Relaxed structures: P-6m2 MoP(10-11) on I-43m Pd16S7(110)

8 cells of MoP(10-11) on 2 of Pd16S7(110), with [11-2-3] along [001]; the film is strained by +5.0% and −1.2% in the plane and −0.7% along its normal. The learned potential PET-MAD placed the film on the substrate, for up to three pairs of terminations. DFT then relaxed up to 6 Å on each side of the interface, with the rest of the substrate held and the rest of the film rigid, and the same atoms of each slab alone.

The interface (48 Mo, 48 P, 64 Pd and 28 S atoms), relaxed in r2SCAN+rVV10:
188
Lattice="5.1709 7.3128 0 -10.3418 7.3128 0 0 0 38.4" pbc="T T F"
S -5.098 3.763 7.42
S 2.658 3.763 7.42
S -0.801 2.208 7.479
S -7.996 7.3 7.479
S -0.24 7.3 7.479
S -3.386 9.521 7.479
Pd -2.921 3.132 7.628
Pd -6.42 5.606 7.625
Pd 1.336 5.606 7.625
Pd -5.506 10.444 7.628
Pd -1.923 5.687 7.789
Pd -4.341 7.395 7.793
Pd 3.416 7.395 7.793
Pd -4.508 13 7.789
Pd 0.663 0.944 8.956
Pd -0.401 3.869 9.036
Pd -6.561 8.222 9.037
Pd 1.195 8.222 9.037
Pd -1.922 8.257 8.956
Pd -2.986 11.182 9.036
S -3.388 6.177 9.511
S 4.368 6.177 9.511
Pd 2.203 3.114 9.568
Pd -0.382 10.427 9.568
Pd -3.027 3.994 10.192
Pd -5.568 5.788 10.19
Pd 2.188 5.788 10.19
Pd -5.613 11.307 10.192
S -0.008 5.434 10.662
S -5.214 9.116 10.661
S 2.543 9.116 10.661
S -2.593 12.746 10.662
Pd -0.433 2.133 11.198
Pd -8.185 7.617 11.197
Pd -0.429 7.617 11.197
Pd -3.019 9.446 11.198
Pd -3.012 6.708 11.712
Pd 4.744 6.708 11.712
S 1.774 2.511 11.813
S -0.812 9.824 11.813
Pd -1.324 4.563 12.281
Pd -5.598 7.586 12.281
Pd 2.158 7.586 12.281
Pd -3.909 11.876 12.281
Pd -4.571 4.505 12.382
Pd 3.185 4.505 12.382
S 1.728 5.832 13.718
Pd -1.28 1.836 13.838
S -2.769 3.61 13.808
Pd 0.838 3.562 13.847
Pd -0.444 6.672 13.8
S -2.621 7.328 13.845
Pd 0.522 9.254 13.78
S -5.962 6.001 13.902
Pd -8.154 6.679 13.885
Pd -3.936 9.175 13.851
Pd -7.101 9.26 13.914
S -5.347 10.992 13.87
Pd -1.852 10.983 13.86
S -5.156 14.607 13.871
Pd -4.582 4.491 15.179
Pd 2.187 7.49 15.212
Pd -1.297 4.52 15.348
Pd -7.104 11.855 15.392
Pd -5.535 7.585 15.539
Pd -4.008 11.888 15.511
S -0.881 9.969 15.825
Pd -2.984 6.595 15.92
S -8.409 9.91 15.876
Pd 4.797 6.791 16.048
Pd -0.397 7.788 16.335
Pd -0.237 2.244 16.512
Pd -8.076 7.704 16.498
Pd -3.071 9.533 16.465
S 0.157 5.636 16.727
S 2.78 8.985 16.756
S -2.684 12.81 17.125
S -5.216 9.165 17.217
Pd -3.302 3.628 17.364
Pd -5.609 5.464 17.482
Pd 2.226 5.999 17.552
Pd -5.811 11.323 17.773
Pd 1.777 3.482 18.135
S -3.435 5.78 18.152
Pd -2.298 7.816 18.336
Pd -0.781 10.131 18.298
Pd -0.997 4.536 18.37
S 4.384 6.296 18.354
Pd 1.346 8.373 18.425
Pd -9.355 8.308 18.745
Pd -3.306 11.256 18.744
Pd -6.035 7.711 18.78
Mo -3.265 4.349 20.186
Mo 0.112 3.288 20.343
Mo -6.485 5.211 20.298
Mo 2.701 6.985 20.261
Mo -0.615 7.962 20.278
Mo -3.888 8.835 20.311
Mo -7.221 9.727 20.287
Mo -4.56 13.335 20.334
P 2.091 4.635 20.37
P -7.707 7.308 20.421
P -1.825 10.102 20.427
P -5.116 10.935 20.384
P -1.128 5.519 20.515
P 1.451 9.26 20.524
P -0.508 0.98 20.596
P -4.493 6.492 20.586
Mo -2.018 2.049 22.29
Mo 0.61 5.702 22.271
Mo -2.649 6.606 22.268
Mo -5.929 7.525 22.321
Mo -9.1 8.389 22.328
Mo -0.05 10.277 22.268
Mo -3.325 11.173 22.283
Mo -6.549 12.083 22.27
P -3.189 4.26 22.626
P -7.085 9.73 22.648
P 0.061 3.33 22.687
P -6.442 5.136 22.657
P 2.639 6.975 22.656
P -0.592 7.895 22.655
P -3.853 8.799 22.666
P -4.505 13.334 22.704
Mo 1.791 3.449 24.377
Mo -1.443 4.373 24.361
Mo -4.68 5.285 24.362
Mo -7.906 6.187 24.38
Mo 4.368 7.109 24.372
Mo 1.147 8.023 24.369
Mo -2.084 8.935 24.361
Mo -5.33 9.861 24.365
P -1.985 2.003 24.723
P 0.605 5.656 24.713
P -2.627 6.566 24.711
P -5.861 7.484 24.728
P -9.09 8.389 24.734
P -0.037 10.222 24.707
P -3.276 11.127 24.706
P -6.509 12.052 24.714
Mo -0.234 2.114 26.438
Mo -3.465 3.028 26.438
Mo 2.352 5.77 26.438
Mo -0.88 6.684 26.438
Mo -4.112 7.598 26.438
Mo -7.344 8.513 26.438
Mo -1.526 11.255 26.438
Mo -4.758 12.169 26.438
P 1.804 3.406 26.803
P -1.428 4.32 26.803
P -4.659 5.234 26.803
P -7.891 6.149 26.803
P 4.39 7.063 26.803
P 1.158 7.977 26.803
P -2.074 8.891 26.803
P -5.306 9.805 26.803
Mo 0.327 4.445 28.509
Mo -2.905 5.359 28.509
Mo -6.137 6.273 28.509
Mo -9.369 7.187 28.509
Mo 2.912 8.101 28.509
Mo -0.32 9.015 28.509
Mo -3.552 9.929 28.509
Mo -6.783 10.843 28.509
P -0.214 2.101 28.882
P -3.446 3.015 28.882
P 2.371 5.757 28.882
P -0.861 6.671 28.882
P -4.092 7.585 28.882
P -7.324 8.5 28.882
P -1.507 11.242 28.882
P -4.739 12.156 28.882
Mo 1.545 2.244 30.483
Mo -1.686 3.158 30.483
Mo -4.918 4.072 30.483
Mo 4.131 5.9 30.483
Mo 0.899 6.814 30.483
Mo -2.333 7.728 30.483
Mo -5.564 8.642 30.483
Mo -2.979 12.299 30.483
P 0.379 4.415 30.986
P -2.853 5.33 30.986
P -6.084 6.244 30.986
P -9.316 7.158 30.986
P 2.965 8.072 30.986
P -0.267 8.986 30.986
P -3.499 9.9 30.986
P -6.731 10.814 30.986

The strained slab of P-6m2 MoP(10-11) alone (48 Mo and 48 P atoms), relaxed in r2SCAN+rVV10:
96
Lattice="5.1709 7.3128 0 -10.3418 7.3128 0 0 0 24" pbc="T T F"
P -0.53 0.891 6.744
Mo 0.002 3.314 6.67
Mo -3.229 4.228 6.67
P 2.056 4.547 6.744
Mo -6.461 5.142 6.67
P -1.176 5.461 6.744
P -4.408 6.375 6.744
Mo 2.588 6.97 6.67
P -7.64 7.289 6.744
Mo -0.644 7.885 6.67
Mo -3.876 8.799 6.67
P 1.409 9.117 6.744
Mo -7.108 9.713 6.67
P -1.822 10.031 6.744
P -5.054 10.946 6.744
Mo -4.522 13.369 6.67
Mo -2.008 2.04 8.612
Mo 0.577 5.696 8.612
Mo -2.654 6.611 8.612
Mo -5.886 7.524 8.612
Mo -9.118 8.439 8.612
Mo -0.069 10.267 8.612
Mo -3.301 11.181 8.612
Mo -6.533 12.095 8.612
P 0.042 3.318 8.979
P -3.189 4.232 8.979
P -6.421 5.147 8.979
P 2.628 6.975 8.979
P -0.604 7.889 8.979
P -3.836 8.803 8.979
P -7.068 9.717 8.979
P -4.482 13.373 8.979
Mo 1.788 3.466 10.685
Mo -1.444 4.38 10.685
Mo -4.676 5.295 10.685
Mo -7.907 6.209 10.685
Mo 4.373 7.123 10.685
Mo 1.142 8.037 10.685
Mo -2.09 8.951 10.685
Mo -5.322 9.865 10.685
P -1.978 2.011 11.03
P 0.607 5.667 11.03
P -2.624 6.581 11.03
P -5.856 7.495 11.03
P -9.088 8.409 11.03
P -0.039 10.238 11.03
P -3.271 11.152 11.03
P -6.502 12.066 11.03
Mo -0.231 2.132 12.754
Mo -3.462 3.046 12.754
Mo 2.355 5.789 12.754
Mo -0.877 6.703 12.754
Mo -4.109 7.617 12.754
Mo -7.341 8.531 12.754
Mo -1.523 11.273 12.754
Mo -4.755 12.187 12.754
P 1.807 3.425 13.119
P -1.425 4.339 13.119
P -4.657 5.253 13.119
P -7.888 6.167 13.119
P 4.393 7.081 13.119
P 1.161 7.995 13.119
P -2.071 8.909 13.119
P -5.303 9.823 13.119
Mo 0.33 4.463 14.825
Mo -2.902 5.377 14.825
Mo -6.134 6.291 14.825
Mo -9.366 7.205 14.825
Mo 2.915 8.119 14.825
Mo -0.317 9.033 14.825
Mo -3.549 9.947 14.825
Mo -6.78 10.861 14.825
P -0.211 2.119 15.198
P -3.443 3.033 15.198
P 2.374 5.776 15.198
P -0.857 6.69 15.198
P -4.089 7.604 15.198
P -7.321 8.518 15.198
P -1.504 11.26 15.198
P -4.736 12.174 15.198
Mo 1.548 2.262 16.799
Mo -1.683 3.176 16.799
Mo -4.915 4.09 16.799
Mo 4.134 5.918 16.799
Mo 0.902 6.832 16.799
Mo -2.33 7.747 16.799
Mo -5.561 8.661 16.799
Mo -2.976 12.317 16.799
P 0.382 4.434 17.302
P -2.85 5.348 17.302
P -6.081 6.262 17.302
P -9.313 7.176 17.302
P 2.968 8.09 17.302
P -0.264 9.004 17.302
P -3.496 9.918 17.302
P -6.728 10.832 17.302

The interface (48 Mo, 48 P, 64 Pd and 28 S atoms), relaxed in r2SCAN+rVV10:
188
Lattice="5.1709 7.3128 0 -10.3418 7.3128 0 0 0 38.4" pbc="T T F"
Pd 0.542 0.77 7.298
Pd -2.044 8.082 7.298
Pd -0.457 3.764 7.358
Pd -6.637 8.133 7.356
Pd 1.119 8.133 7.356
Pd -3.043 11.077 7.358
S -3.376 6.198 7.576
S 4.38 6.198 7.576
Pd -8.204 10.328 7.98
Pd -0.448 10.328 7.98
Pd -3.035 4.003 8.247
Pd -5.621 11.316 8.247
Pd -5.559 5.784 8.25
Pd 2.197 5.784 8.25
S -2.552 1.847 8.642
S -7.755 5.52 8.647
S 0.001 5.52 8.647
S -5.137 9.16 8.642
Pd -0.41 2.081 9.458
Pd -8.245 7.624 9.456
Pd -0.488 7.624 9.456
Pd -2.995 9.394 9.458
Pd -3.087 6.606 9.864
Pd 4.67 6.606 9.864
S 1.755 2.487 10.145
S -0.83 9.8 10.145
Pd -1.269 4.587 10.337
Pd -5.594 7.652 10.331
Pd 2.162 7.652 10.331
Pd -3.854 11.899 10.337
Pd -4.621 4.433 10.472
Pd 3.136 4.433 10.472
S -2.728 3.682 11.932
S -5.972 5.975 11.927
S 1.785 5.975 11.927
S -5.314 10.995 11.932
Pd -1.329 1.842 11.998
Pd 0.748 3.666 11.993
Pd -8.175 6.679 11.996
Pd -0.419 6.679 11.996
S -2.616 7.279 11.976
S 5.14 7.279 11.976
Pd -7.136 9.239 11.989
Pd -3.914 9.155 11.998
Pd 0.62 9.239 11.989
Pd -1.838 10.979 11.993
Pd -4.571 4.505 13.447
Pd 3.185 4.505 13.447
Pd -1.324 4.563 13.548
Pd -5.598 7.586 13.548
Pd 2.158 7.586 13.548
Pd -3.909 11.876 13.548
S -8.57 9.743 13.799
S -0.799 9.913 13.944
Pd -3.005 6.712 14.13
Pd 4.739 6.711 14.132
Pd -0.361 2.139 14.637
Pd -8.203 7.597 14.631
Pd -0.406 7.75 14.591
Pd -2.968 9.447 14.604
S 0.011 5.592 15.077
S -5.16 9.149 15.13
S -2.548 1.82 15.164
S -2.627 12.717 15.214
Pd -5.604 5.799 15.648
Pd -3.034 3.964 15.734
Pd 2.169 5.828 15.733
Pd -5.595 11.301 15.662
Pd 2.125 3.049 15.927
Pd -0.446 10.373 16.181
S -3.431 6.166 16.355
S -5.958 13.483 16.365
Pd -0.452 4.114 16.725
Pd -6.45 8.246 16.761
Pd 1.326 8.271 16.805
Pd -3.08 11.107 16.824
Pd -1.963 8.089 16.873
Pd -9.66 8.15 16.967
S 2.234 3.396 18.091
Pd -6.366 5.251 18.187
S -7.821 7.077 18.22
S -0.792 2.558 18.319
Pd 3.506 7.354 18.329
Pd -5.831 10.586 18.271
Pd -4.472 12.955 18.325
Pd -2.049 5.678 18.368
Pd -4.449 7.251 18.401
S -3.327 9.353 18.373
Pd -3.05 2.966 18.493
Pd 1.253 5.488 18.457
S -0.061 7.472 18.457
S -0.189 10.584 18.486
Mo -1.52 8.791 20.169
Mo -0.998 3.971 20.346
Mo -4.159 4.942 20.322
Mo 1.598 7.787 20.343
Mo -8.015 10.577 20.342
Mo -7.56 6.027 20.381
Mo -4.65 9.509 20.38
P -5.873 11.733 20.525
Mo -5.422 14.15 20.482
P -2.123 6.259 20.587
P -5.351 7.122 20.569
P 1.084 5.354 20.749
P -8.635 8.253 20.71
P -2.746 10.971 20.692
P -1.494 1.623 20.774
P 0.509 9.942 20.846
Mo -3.577 7.337 22.348
Mo 2.922 5.516 22.397
Mo -0.394 6.412 22.378
Mo -6.8 8.293 22.377
Mo -1.018 11.011 22.412
Mo -4.229 11.937 22.418
Mo 0.277 1.881 22.462
Mo -2.9 2.733 22.467
P -4.117 4.983 22.737
P -1.551 8.653 22.7
P -0.895 4.07 22.781
P -7.357 5.941 22.796
P 1.674 7.679 22.772
P -4.741 9.554 22.776
P -7.983 10.478 22.819
P -5.403 14.132 22.848
Mo 0.85 4.199 24.496
Mo -2.382 5.096 24.485
Mo -5.592 6.021 24.473
Mo -8.829 6.936 24.508
Mo 3.431 7.844 24.5
Mo 0.193 8.742 24.476
Mo -3.011 9.661 24.48
Mo -6.228 10.585 24.494
P 2.905 5.467 24.839
P -0.343 6.378 24.838
P -3.549 7.298 24.812
P -6.776 8.219 24.831
P -0.974 10.956 24.845
P 0.319 1.82 24.87
P -2.928 2.721 24.869
P -4.194 11.877 24.851
Mo -1.164 2.843 26.562
Mo -4.395 3.757 26.562
Mo 1.422 6.499 26.562
Mo -1.81 7.413 26.562
Mo -5.042 8.328 26.562
Mo -8.274 9.242 26.562
Mo -2.456 11.984 26.562
Mo -5.688 12.898 26.562
P 0.874 4.135 26.927
P -2.358 5.05 26.927
P -5.59 5.964 26.927
P -8.821 6.878 26.927
P 3.459 7.792 26.927
P 0.228 8.706 26.927
P -3.004 9.62 26.927
P -6.236 10.534 26.927
Mo 0.043 0.603 28.633
Mo 2.628 4.26 28.633
Mo -0.604 5.174 28.633
Mo -3.835 6.088 28.633
Mo -7.067 7.002 28.633
Mo 1.982 8.83 28.633
Mo -1.25 9.744 28.633
Mo -4.482 10.658 28.633
P -1.144 2.83 29.006
P -4.376 3.744 29.006
P 1.441 6.486 29.006
P -1.79 7.401 29.006
P -5.022 8.315 29.006
P -8.254 9.229 29.006
P -2.437 11.971 29.006
P -5.669 12.885 29.006
Mo 0.616 2.973 30.607
Mo -2.616 3.887 30.607
Mo -5.848 4.801 30.607
Mo 3.201 6.629 30.607
Mo -0.031 7.543 30.607
Mo -3.263 8.457 30.607
Mo -6.494 9.371 30.607
Mo -3.909 13.028 30.607
P 0.096 0.574 31.11
P 2.681 4.23 31.11
P -0.551 5.144 31.11
P -3.783 6.059 31.11
P -7.014 6.973 31.11
P 2.035 8.801 31.11
P -1.197 9.715 31.11
P -4.429 10.629 31.11
